Relaxed structures: RhAgP2O8

In RhAgP2O8, a fraction x of the Ag atoms was replaced by Au. Every composition used one cell of 24 atoms with 2 of these sites, and the atoms and the lattice relaxed.

Rh2AgAuP4O16 (C2/m), spin-polarized, unstable to distortion according to a learned potential, relaxed in PBEsol (VASP) (doubtful):
{"group": "C2/m", "cell": {"a": 15.511, "b": 5.19, "c": 8.001, "beta": 116.81}, "sites": [["Ag", "2d", 0, 0.5, 0.5], ["Au", "2a", 0, 0, 0], ["O", "4i", 0.0411, 0.5, 0.2883], ["O", "4i", 0.0415, 0, 0.7974], ["O", "4i", 0.2299, 0.5, 0.4896], ["O", "4i", 0.2309, 0, 0.992], ["O", "8j", 0.1446, 0.2417, 0.6864], ["O", "8j", 0.1475, 0.2564, 0.1849], ["P", "4i", 0.1404, 0.5, 0.298], ["P", "4i", 0.1411, 0, 0.8012], ["Rh", "4i", 0.2487, 0.5, 0.7488]]}

RhAuP2O8 (C2/m), relaxed in r2SCAN (VASP):
{"group": "C2/m", "cell": {"a": 7.977, "b": 5.198, "c": 6.93, "beta": 94.7}, "sites": [["Au", "2a", 0, 0, 0], ["O", "4i", 0.2417, 0, 0.4545], ["O", "4i", 0.2468, 0, 0.0792], ["O", "8j", 0.0403, 0.2587, 0.7127], ["P", "4i", 0.1582, 0.5, 0.7209], ["Rh", "2c", 0, 0, 0.5]]}

RhAuP2O8 (C2/m), relaxed in PBEsol (VASP):
{"group": "C2/m", "cell": {"a": 8.006, "b": 5.184, "c": 6.973, "beta": 94.95}, "sites": [["Au", "2a", 0, 0, 0], ["O", "4i", 0.2393, 0, 0.4589], ["O", "4i", 0.2452, 0, 0.0821], ["O", "8j", 0.0412, 0.2572, 0.7085], ["P", "4i", 0.1606, 0.5, 0.7177], ["Rh", "2c", 0, 0, 0.5]]}
